Relaxed structures from a DFT study of interstitial O near the interface of amorphous HfO2 on amorphous InGaZnO4

They can include metastable forms and reference structures, such as a clean host or a free molecule. Learned potentials proposed many of the starting structures, and made any amorphous part.

A periodic cell (Ga20Hf40In20O161Zn20, charge +1, net moment 1 μB), relaxed in r2SCAN:
261
Lattice="11 0 0 0 11 0 0 0 26.3517" pbc="T T T"
O 7.832 1.039 0.068
O 6.014 8.393 0.121
In 1.707 9.307 0.23
O 4.347 5.704 0.449
O 5.161 0.077 0.458
Ga 0.838 4.345 0.725
O 3.41 8.258 0.685
In 9.487 2.178 0.89
O 10.339 5.587 0.884
Zn 5.216 2.014 1.001
O 0.207 7.951 1.121
O 7.6 9.77 1.547
Zn 6.968 7.516 1.605
O 7.16 5.44 1.705
In 4.822 9.558 1.82
O 0.731 10.291 1.842
In 1.861 1.043 1.892
In 9.681 9.575 1.855
O 0.737 2.846 1.984
O 1.818 5.367 1.995
Zn 7.249 0.593 2.067
O 3.638 2.147 2.18
In 3.626 6.59 2.234
O 6.612 2.418 2.347
Ga 8.973 5.517 2.252
O 8.786 7.466 2.287
Ga 0.645 6.779 2.484
O 9.248 0.855 2.631
O 9.21 3.667 2.651
O 5.348 7.746 2.792
O 3.192 10.445 2.825
Zn 2.918 3.764 2.879
Zn 6.181 4.199 2.89
O 1.978 7.826 3.151
O 4.493 4.845 3.447
O 5.831 10.858 3.389
O 10.449 5.939 3.645
Ga 1.611 9.618 3.57
Zn 4.222 0.945 3.695
Zn 8.14 2.44 3.833
In 0.094 3.855 3.788
O 10.336 9.301 3.921
O 1.237 0.619 4.079
O 7.686 5.989 4.506
In 9.129 7.615 4.507
In 10.204 0.391 4.573
O 1.983 3.98 4.584
In 5.798 7.179 4.747
Ga 6.848 10.378 4.811
O 3.677 6.772 4.923
O 6.785 3.261 5.021
O 7.301 8.653 4.983
O 8.181 0.675 5.203
O 10.209 2.62 5.184
O 3.755 1.762 5.372
O 2.067 9.419 5.439
In 3.674 4.75 5.524
Ga 7.295 4.805 5.861
In 2.039 0.645 6.062
Zn 5.451 2.155 6.053
Ga 2.999 7.968 6.088
O 5.994 0.092 6.299
O 5.665 5.584 6.289
O 9.932 7.536 6.462
O 10.983 10.768 6.47
O 4.773 8.441 6.654
Zn 0.415 8.812 6.708
Ga 10.662 3.041 6.92
Ga 7.772 0.971 7.055
O 8.386 4.873 7.349
O 0.116 4.755 7.362
O 1.841 7.393 7.38
Ga 4.894 10.114 7.396
O 3.322 4.402 7.546
Ga 9.809 6.082 7.53
O 1.029 1.923 7.615
O 6.498 2.229 7.693
O 9.22 2.158 7.749
Zn 5.607 6.952 7.683
O 3.192 10.769 7.66
Zn 1.795 5.553 8.023
O 8.505 10.596 8.046
In 10.442 0.399 8.422
O 7.252 7.213 8.647
O 0.64 9.532 8.766
In 7.84 3.462 8.897
O 5.821 10.356 8.957
Zn 2.116 2.24 9.138
Ga 4.263 4.484 9.219
O 4.561 6.374 9.171
In 7.705 9.113 9.18
Ga 2.409 9.991 9.173
O 10.324 6.639 9.274
Zn 5.559 1.379 9.386
O 4.006 2.635 9.55
O 3.695 8.828 9.757
O 6.164 4.46 9.979
O 2.434 5.333 10.033
Ga 0.004 8.275 9.974
O 2.237 0.424 10.261
O 7.201 1.956 10.278
O 10.133 0.929 10.395
Ga 3.202 7.083 10.4
O 9.099 3.942 10.537
In 6.369 6.578 10.541
O 9.407 9.012 10.537
Ga 9.705 5.663 10.73
Ga 5.059 9.772 10.711
O 1.449 2.691 10.957
O 1.49 7.878 10.999
O 6.584 8.755 11
O 5.102 0.543 11.223
In 8.339 0.629 11.328
Zn 0.711 0.654 11.497
In 3.486 1.774 11.581
Ga 1.793 4.376 11.583
O 8.261 6.421 11.564
Zn 6.786 3.336 11.676
O 4.534 6.74 11.749
O 0.078 5.197 11.866
O 3.603 3.907 12.092
O 3.867 9.358 12.302
In 9.9 3.228 12.411
In 8.765 8.438 12.478
O 0.512 10.012 12.575
O 8.025 2.157 12.863
Ga 4.478 5.302 12.853
Ga 1.22 8.361 12.886
O 8.217 10.476 12.993
O 6.218 4.549 13.087
O 10.94 1.625 13.184
O 10.551 7.526 13.294
O 2.825 1.07 13.443
O 4.529 9.794 13.369
O 1.358 4.038 13.543
O 2.12 6.819 13.518
Zn 7.805 5.787 13.609
O 7.447 7.638 13.794
O 9.455 4.627 13.935
Zn 10.58 10.77 14
Hf 0.297 5.762 14.098
Zn 6.173 8.891 14.144
Hf 1.54 2.268 14.41
Hf 7.653 0.947 14.609
Zn 3.108 10.529 14.614
O 4.293 5.539 14.69
O 1.934 8.957 14.898
O 5.848 2.194 15.088
Hf 5.715 4.224 15.3
O 9.3 0.018 15.365
Hf 3.05 7.164 15.354
O 4.763 8.244 15.407
O 6.581 10.425 15.381
O 0.939 0.362 15.639
O 7.337 5.242 15.603
O 8.599 2.4 15.754
O 2.947 2.764 15.846
O 10.228 6.053 15.846
O 0.241 2.899 15.86
O 1.671 5.655 15.85
Hf 9.156 4.349 16.151
O 4.08 10.798 16.276
Hf 4.567 1.634 16.638
Hf 10.218 1.3 16.672
Hf 1.091 9.642 16.833
Hf 5.694 9.264 16.919
O 7.355 8.102 17.03
O 5.296 4.05 17.207
O 2.264 7.832 17.199
O 10.64 8.217 17.188
Hf 1.756 3.434 17.442
Hf 0.537 6.4 17.449
O 10.808 4.339 17.639
O 8.242 4.729 17.912
O 4.947 7.486 17.909
O 10.402 10.599 17.855
O 5.848 1.458 18.107
Hf 6.709 6.242 18.122
Hf 8.913 8.797 18.192
O 9.286 2.008 18.336
O 3.417 2.396 18.343
O 2.244 10.267 18.274
O 0.977 1.882 18.379
O 2.03 5.197 18.575
O 7.849 10.45 18.616
O 5.053 9.908 18.773
Hf 3.445 8.507 19.062
Hf 5.202 3.292 19.214
Hf 9.722 3.836 19.305
O 10.497 6.132 19.326
O 8.015 7.23 19.259
O 5.72 5.338 19.59
Hf 9.548 0.46 19.676
Hf 2.486 0.852 19.659
O 1.56 7.812 19.741
Hf 6.224 0.265 19.875
O 9.883 8.961 20.009
O 6.797 2.565 20.226
O 4.491 1.307 20.405
Hf 1.293 5.796 20.399
O 8.515 4.82 20.513
O 0.429 0.226 20.571
O 2.871 9.977 20.632
O 0.362 4.023 20.665
O 4.17 7.627 20.71
O 9.593 2.257 20.798
O 4.109 3.872 20.813
Hf 9.189 6.697 20.94
O 8.039 0.197 21
Hf 0.692 9.171 21.092
O 2.194 2.03 21.336
O 5.926 9.933 21.545
Hf 4.585 5.748 21.617
Hf 7.516 3.575 21.805
O 0.075 7.014 21.784
Hf 0.309 2.256 21.88
O 7.864 7.829 21.907
O 2.467 5.936 22.005
Hf 4.057 2.356 22.328
O 6.434 5.236 22.253
Hf 4.091 9.237 22.291
Hf 7.84 9.779 22.452
O 2.005 8.695 22.621
O 10.048 9.566 22.58
O 3.946 0.24 22.849
O 6.095 2.454 22.897
O 8.863 5.563 22.857
O 5.021 7.395 23.123
O 4.082 4.313 23.224
O 8.654 2.875 23.333
O 0.558 0.823 23.444
O 0.352 3.414 23.516
Hf 1.465 6.966 23.482
Hf 7.184 6.712 23.578
O 8.474 0.084 24.049
O 7.208 8.738 24.154
O 3.21 2.137 24.297
Hf 9.629 4.42 24.398
Hf 10.361 10.421 24.4
O 3.897 9.275 24.526
O 6.078 0.294 24.551
Hf 7.23 2.002 24.618
O 0.026 6.023 24.608
O 2.892 6.347 24.727
Hf 4.079 0.254 24.874
O 5.835 5.817 24.89
O 0.562 8.62 24.898
Hf 1.155 2.071 24.997
Hf 3.958 4.347 25.192
O 8.441 6.324 25.262
Hf 4.53 7.416 25.335
O 5.522 3.042 25.722
O 8.193 3.594 25.685
Hf 7.223 10.02 25.804
O 10.753 0.81 25.924
O 10.709 3.34 25.927
Hf 10.104 7.271 25.897
O 9.264 9.245 25.93
O 2.216 3.692 26.013
O 2.339 0.39 26.107
Zn 6.816 4.854 26.263

A periodic cell (Ga20Hf40In20O161Zn20, charge -2), relaxed in r2SCAN:
261
Lattice="11 0 0 0 11 0 0 0 26.3517" pbc="T T T"
O 7.969 1.04 0.049
O 6.145 8.37 0.074
In 1.815 9.291 0.232
O 5.282 0.049 0.453
O 4.446 5.696 0.457
Ga 0.905 4.349 0.706
O 3.519 8.24 0.702
O 10.388 5.552 0.796
In 9.624 2.127 0.936
Zn 5.351 1.995 1.021
O 0.301 7.92 1.117
O 7.699 9.76 1.517
Zn 7.074 7.489 1.577
O 7.258 5.404 1.711
In 4.935 9.542 1.825
O 0.832 10.26 1.83
In 1.944 1.022 1.905
O 1.907 5.392 1.938
In 9.775 9.561 1.871
O 0.828 2.844 1.966
Zn 7.389 0.579 2.086
O 3.727 2.118 2.126
Ga 9.081 5.479 2.191
In 3.75 6.56 2.291
O 8.884 7.436 2.256
O 6.747 2.382 2.366
Ga 0.761 6.783 2.499
O 9.392 0.762 2.62
O 9.301 3.625 2.628
Zn 3 3.737 2.805
O 5.486 7.731 2.767
O 3.292 10.436 2.801
Zn 6.362 4.161 2.991
O 2.071 7.837 3.165
O 5.928 10.838 3.343
O 4.604 4.748 3.387
O 10.534 5.899 3.582
Ga 1.711 9.635 3.582
Zn 4.326 0.936 3.677
In 0.172 3.823 3.806
O 10.442 9.243 3.921
Zn 8.284 2.44 3.958
O 1.323 0.614 4.059
O 2.072 4.027 4.488
In 9.219 7.546 4.493
In 10.3 0.325 4.618
O 7.757 5.931 4.556
O 3.827 6.732 4.746
In 5.928 7.187 4.763
Ga 6.942 10.366 4.776
O 7.426 8.648 4.897
O 6.829 3.29 5.026
O 10.173 2.59 5.128
O 8.262 0.658 5.189
O 3.845 1.808 5.298
In 3.803 4.706 5.439
O 2.222 9.446 5.414
Ga 3.07 7.902 5.92
Ga 7.324 4.793 5.969
In 2.151 0.639 6.094
Zn 5.529 2.091 6.067
O 6.032 0.059 6.204
O 5.721 5.65 6.331
O 9.936 7.395 6.433
O 4.831 8.416 6.532
O 0.119 10.766 6.468
Zn 0.473 8.666 6.704
Ga 10.679 2.906 6.903
O 1.864 7.112 6.992
Ga 7.848 0.85 7.096
O 0.11 4.659 7.209
O 1.246 2.089 7.38
O 3.449 4.252 7.416
Ga 4.96 10.066 7.354
O 8.341 4.801 7.497
Ga 9.824 5.949 7.518
O 6.577 2.142 7.696
O 3.378 10.924 7.702
O 9.301 2.026 7.797
Zn 1.837 5.372 7.828
Zn 5.54 7.043 7.753
O 8.579 10.403 7.923
In 10.546 0.087 8.52
O 0.446 9.155 8.558
O 5.894 10.409 8.847
O 7.022 7.411 8.917
Zn 2.133 2.179 9.06
In 7.901 3.204 9.058
Ga 4.378 4.345 9.055
O 4.557 6.189 9.144
Zn 5.441 1.251 9.336
O 10.258 6.395 9.281
O 3.599 8.625 9.422
In 7.602 9.31 9.381
Ga 2.865 10.239 9.437
O 1.462 0.36 9.629
O 3.998 2.628 9.631
O 2.301 5.34 9.819
O 6.181 4.284 9.944
Ga 10.932 8.078 9.869
Ga 3.151 7.065 10.242
O 9.908 0.732 10.401
O 7.017 1.752 10.405
In 6.294 6.312 10.534
O 9.358 8.775 10.541
O 3.966 0.247 10.694
O 9.123 3.782 10.666
Ga 9.622 5.536 10.779
O 1.515 2.644 10.903
O 1.417 7.737 10.938
Ga 1.646 4.433 11.308
Zn 0.614 0.738 11.373
O 6.854 9.843 11.381
In 8.289 0.493 11.602
O 8.15 6.321 11.562
O 4.533 6.768 11.693
In 3.477 2.041 11.835
Zn 6.513 3.032 11.842
O 0.059 5.181 11.911
Ga 5.212 10.548 11.854
O 3.276 4.132 12.205
In 8.673 8.327 12.492
O 1.162 10.1 12.621
In 9.741 3.223 12.681
Ga 1.205 8.266 12.736
O 5.457 1.248 12.751
Ga 4.307 5.422 12.93
O 10.837 1.534 13.033
O 7.939 2.1 12.991
O 6.009 4.493 13.13
O 4.272 9.566 13.062
O 8.905 10.243 13.151
O 10.525 7.563 13.258
O 2.125 6.774 13.461
O 2.578 1.342 13.566
Zn 7.537 5.767 13.598
O 7.118 7.613 13.622
Zn 10.623 10.618 13.723
O 0.886 3.921 13.882
O 9.227 4.833 13.918
Zn 5.517 8.419 13.856
Hf 0.263 5.811 14.144
Zn 2.834 10.438 14.07
Hf 6.646 1.398 14.598
Hf 1.113 2.143 14.64
O 4.298 5.715 14.751
O 1.725 8.85 14.924
O 4.92 2.422 15.31
Hf 2.989 7.305 15.371
O 0.217 0.263 15.514
O 8.089 0.345 15.477
O 7.367 3.075 15.468
Hf 5.648 4.332 15.508
O 10.134 2.698 15.577
O 4.725 8.34 15.607
O 7.172 5.594 15.849
O 1.634 5.841 15.813
O 5.589 10.975 15.808
O 10.169 6.013 15.911
Hf 8.956 4.382 16.061
O 2.841 10.886 16.096
O 2.287 2.62 16.224
Hf 9.518 1.039 16.497
Hf 4.204 1.193 16.739
Hf 1.178 9.781 16.775
O 7.507 8.012 16.92
Hf 5.929 9.278 17.026
O 10.709 8.232 17.197
O 2.36 7.919 17.283
O 5.287 4.483 17.432
Hf 0.551 6.409 17.429
O 10.922 4.208 17.567
O 10.196 10.586 17.788
Hf 1.748 3.355 17.952
O 8.29 4.628 17.953
Hf 6.727 6.21 18.043
O 5.816 1.62 18.089
O 5.171 7.661 18.126
Hf 8.949 8.747 18.172
O 9.158 1.935 18.294
O 7.438 10.175 18.363
O 3.419 2.271 18.515
O 4.726 10.245 18.473
O 1.994 10.292 18.514
O 2.127 5.28 18.616
O 0.846 1.896 18.949
Hf 3.47 8.585 19.063
Hf 5.273 3.34 19.198
Hf 9.76 3.732 19.205
O 8.135 7.184 19.229
O 10.57 6.124 19.3
Hf 6.315 0.394 19.738
Hf 9.893 0.467 19.672
O 5.849 5.381 19.719
O 1.637 7.826 19.804
Hf 2.581 0.783 19.87
O 9.978 9.15 19.964
O 6.861 2.565 20.236
Hf 1.361 5.842 20.418
O 4.598 1.281 20.513
O 8.637 4.747 20.494
O 0.453 4.053 20.64
O 8.19 0.126 20.736
O 4.246 7.653 20.719
O 3.021 9.942 20.706
O 0.575 0.203 20.819
O 9.692 2.246 20.781
O 4.176 3.87 20.815
Hf 9.245 6.606 20.91
Hf 0.758 9.136 21.138
O 2.308 2.055 21.478
O 6.041 9.959 21.464
Hf 4.712 5.762 21.566
Hf 7.619 3.585 21.813
O 0.122 7.03 21.78
Hf 0.397 2.328 21.888
O 7.973 7.82 21.866
O 2.558 5.931 22.01
O 6.538 5.235 22.282
Hf 4.242 9.223 22.3
Hf 7.953 9.788 22.331
Hf 4.185 2.365 22.359
O 10.134 9.536 22.595
O 2.111 8.682 22.652
O 8.942 5.537 22.84
O 4.056 0.228 22.884
O 6.229 2.463 22.921
O 5.146 7.396 23.119
O 4.199 4.314 23.23
O 8.807 2.871 23.304
O 0.617 0.861 23.474
O 0.468 3.458 23.533
Hf 1.577 6.953 23.483
Hf 7.272 6.739 23.575
O 8.567 0.133 23.961
O 7.314 8.799 24.073
O 3.336 2.145 24.34
Hf 9.719 4.439 24.406
Hf 10.432 10.436 24.393
O 4.018 9.261 24.55
O 6.179 0.326 24.565
Hf 7.385 1.995 24.599
O 0.117 6.037 24.594
O 2.987 6.338 24.732
Hf 4.184 0.246 24.895
O 5.94 5.827 24.899
O 0.657 8.634 24.905
Hf 1.252 2.057 25.011
Hf 4.045 4.33 25.19
O 8.537 6.386 25.221
Hf 4.626 7.396 25.358
O 8.249 3.639 25.624
O 5.617 3.059 25.761
Hf 7.309 10.021 25.778
O 10.866 0.779 25.949
O 10.775 3.297 25.921
Hf 10.199 7.294 25.877
O 9.347 9.262 25.896
O 2.282 3.712 25.994
O 2.437 0.379 26.105
Zn 6.821 4.793 26.298

A periodic cell (Ga20Hf40In20O161Zn20, charge +2), relaxed in r2SCAN:
261
Lattice="11 0 0 0 11 0 0 0 26.3517" pbc="T T T"
O 7.827 1.022 0.085
O 6.021 8.388 0.123
In 1.707 9.304 0.229
O 4.353 5.704 0.444
O 5.168 0.078 0.458
Ga 0.837 4.348 0.727
O 3.414 8.258 0.679
In 9.485 2.185 0.893
O 10.331 5.583 0.877
Zn 5.204 2.024 0.997
O 0.204 7.95 1.123
Zn 6.965 7.509 1.607
O 7.586 9.774 1.562
O 7.155 5.432 1.712
In 4.817 9.556 1.814
O 0.741 10.289 1.845
In 1.86 1.046 1.892
In 9.688 9.579 1.851
Zn 7.237 0.599 2.046
O 0.736 2.849 1.988
O 1.818 5.371 1.994
O 3.638 2.15 2.179
Ga 8.974 5.514 2.248
In 3.632 6.585 2.234
O 6.631 2.417 2.325
O 8.778 7.469 2.268
Ga 0.653 6.786 2.488
O 9.237 0.841 2.622
O 9.21 3.665 2.654
O 5.349 7.749 2.791
O 3.205 10.449 2.833
Zn 2.917 3.765 2.881
Zn 6.197 4.19 2.926
O 1.989 7.831 3.146
O 4.496 4.839 3.445
O 5.851 10.884 3.373
O 10.442 5.947 3.635
Ga 1.625 9.621 3.573
Zn 4.223 0.95 3.696
In 0.095 3.861 3.791
Zn 8.163 2.435 3.852
O 10.326 9.298 3.913
O 1.239 0.615 4.079
O 7.683 5.995 4.502
In 9.126 7.617 4.509
In 10.207 0.382 4.574
O 1.982 3.985 4.584
In 5.795 7.186 4.752
Ga 6.853 10.386 4.807
O 3.678 6.772 4.921
O 6.775 3.275 4.994
O 7.299 8.66 4.97
O 8.183 0.684 5.2
O 10.205 2.618 5.178
O 3.756 1.765 5.369
O 2.071 9.416 5.44
In 3.675 4.751 5.527
Ga 7.294 4.809 5.858
In 2.043 0.641 6.066
Zn 5.45 2.158 6.053
Ga 3.001 7.965 6.091
O 5.994 0.09 6.295
O 5.665 5.584 6.288
O 9.934 7.534 6.461
O 10.984 10.762 6.468
O 4.777 8.438 6.655
Zn 0.419 8.806 6.711
Ga 10.663 3.036 6.918
Ga 7.774 0.971 7.056
O 8.386 4.869 7.344
O 0.118 4.751 7.356
O 1.845 7.388 7.384
Ga 4.9 10.112 7.399
O 3.326 4.397 7.549
Ga 9.812 6.076 7.525
O 1.032 1.919 7.614
O 6.499 2.231 7.684
O 9.221 2.156 7.749
Zn 5.606 6.947 7.685
O 3.199 10.765 7.662
Zn 1.795 5.546 8.023
O 8.506 10.594 8.041
In 10.445 0.394 8.42
O 7.252 7.211 8.648
O 0.65 9.531 8.764
In 7.838 3.46 8.893
O 5.82 10.355 8.966
Zn 2.118 2.234 9.141
Ga 4.262 4.479 9.223
O 4.562 6.373 9.177
In 7.708 9.111 9.176
Ga 2.418 9.991 9.177
O 10.323 6.631 9.271
Zn 5.553 1.371 9.389
O 4.01 2.628 9.558
O 3.698 8.83 9.782
O 6.164 4.458 9.981
O 2.438 5.327 10.037
Ga 0.009 8.268 9.962
O 2.244 0.424 10.264
O 7.194 1.948 10.272
O 10.139 0.931 10.391
Ga 3.201 7.08 10.4
O 9.083 3.942 10.544
In 6.372 6.576 10.538
O 9.415 9.01 10.526
Ga 9.703 5.661 10.728
Ga 5.068 9.764 10.731
O 1.453 2.687 10.962
O 1.487 7.867 10.997
O 6.601 8.753 11.008
O 5.101 0.531 11.247
In 8.345 0.629 11.318
Zn 0.715 0.65 11.494
In 3.487 1.774 11.588
Ga 1.793 4.372 11.587
O 8.261 6.422 11.569
Zn 6.794 3.34 11.669
O 4.537 6.743 11.753
O 0.074 5.191 11.866
O 3.604 3.908 12.102
O 3.918 9.298 12.34
In 9.902 3.226 12.407
In 8.767 8.437 12.462
O 0.533 10.016 12.583
O 8.022 2.155 12.856
Ga 4.479 5.304 12.856
Ga 1.22 8.357 12.875
O 8.26 10.477 12.989
O 6.224 4.554 13.087
O 10.931 1.618 13.18
O 10.55 7.526 13.288
O 4.539 9.728 13.435
O 2.831 1.07 13.452
O 1.35 4.033 13.548
O 2.118 6.823 13.527
Zn 7.814 5.78 13.608
O 7.459 7.633 13.8
O 9.449 4.622 13.938
Zn 10.538 10.761 13.973
Hf 0.296 5.762 14.094
Zn 6.177 8.859 14.171
Hf 1.525 2.256 14.413
Hf 7.648 0.954 14.601
Zn 3.108 10.543 14.626
O 4.303 5.551 14.694
O 1.952 8.96 14.914
O 5.845 2.188 15.07
Hf 5.726 4.222 15.284
O 9.293 0.02 15.365
Hf 3.039 7.159 15.364
O 6.595 10.415 15.371
O 4.79 8.241 15.453
O 0.934 0.369 15.642
O 7.334 5.254 15.628
O 8.583 2.401 15.751
O 10.229 6.052 15.842
O 2.924 2.755 15.85
O 0.219 2.906 15.858
O 1.673 5.663 15.851
Hf 9.17 4.341 16.146
O 4.106 10.804 16.279
Hf 4.566 1.658 16.636
Hf 10.207 1.297 16.668
Hf 1.085 9.647 16.826
O 7.363 8.102 17.029
Hf 5.731 9.325 16.955
O 5.272 3.995 17.175
O 2.256 7.833 17.208
O 10.637 8.22 17.181
Hf 1.75 3.435 17.447
Hf 0.53 6.404 17.452
O 10.806 4.344 17.64
O 8.251 4.728 17.911
O 4.933 7.519 17.852
O 10.394 10.601 17.853
O 5.84 1.446 18.109
Hf 6.765 6.235 18.085
Hf 8.919 8.806 18.191
O 9.278 2.006 18.335
O 3.409 2.401 18.35
O 2.242 10.278 18.267
O 0.967 1.892 18.392
O 2.026 5.204 18.575
O 7.819 10.443 18.599
O 5.049 9.907 18.799
Hf 3.415 8.527 19.054
Hf 5.202 3.298 19.205
Hf 9.73 3.826 19.308
O 10.496 6.139 19.328
O 8.031 7.226 19.251
O 5.724 5.345 19.528
Hf 9.551 0.457 19.678
Hf 2.479 0.864 19.661
O 1.547 7.823 19.745
Hf 6.224 0.28 19.888
O 9.876 9.001 20.007
O 6.791 2.564 20.229
O 4.485 1.312 20.41
Hf 1.291 5.801 20.399
O 8.512 4.811 20.504
O 0.429 0.236 20.576
O 2.863 9.981 20.629
O 0.357 4.03 20.671
O 4.169 7.627 20.683
O 9.593 2.255 20.801
O 4.119 3.885 20.805
Hf 9.187 6.681 20.945
O 8.039 0.195 20.996
Hf 0.684 9.181 21.1
O 2.193 2.043 21.338
Hf 4.578 5.759 21.61
O 5.926 9.937 21.553
Hf 7.517 3.576 21.806
O 0.067 7.019 21.786
Hf 0.307 2.258 21.885
O 7.868 7.826 21.903
O 2.465 5.947 22.004
O 6.429 5.241 22.231
Hf 4.053 2.365 22.324
Hf 4.088 9.244 22.285
Hf 7.844 9.776 22.449
O 2.003 8.699 22.623
O 10.045 9.571 22.586
O 3.938 0.244 22.848
O 6.093 2.459 22.903
O 8.854 5.548 22.852
O 5.014 7.392 23.112
O 4.077 4.319 23.216
O 8.649 2.874 23.34
O 0.555 0.824 23.449
O 0.348 3.416 23.521
Hf 1.459 6.971 23.483
Hf 7.181 6.706 23.57
O 8.466 0.081 24.059
O 7.203 8.733 24.149
O 3.211 2.144 24.297
Hf 9.625 4.418 24.406
Hf 10.359 10.424 24.408
O 6.073 0.295 24.55
O 3.905 9.276 24.522
Hf 7.221 2.004 24.617
O 0.019 6.026 24.607
O 2.889 6.349 24.727
Hf 4.073 0.257 24.87
O 5.832 5.813 24.882
O 0.553 8.624 24.902
Hf 1.153 2.074 25
Hf 3.951 4.347 25.183
O 8.436 6.316 25.256
Hf 4.528 7.415 25.328
O 5.522 3.045 25.72
O 8.19 3.583 25.699
Hf 7.215 10.016 25.792
O 10.749 0.812 25.931
O 10.709 3.34 25.93
Hf 10.095 7.268 25.9
O 9.253 9.247 25.944
O 2.214 3.694 26.015
O 2.339 0.39 26.106
Zn 6.801 4.846 26.268
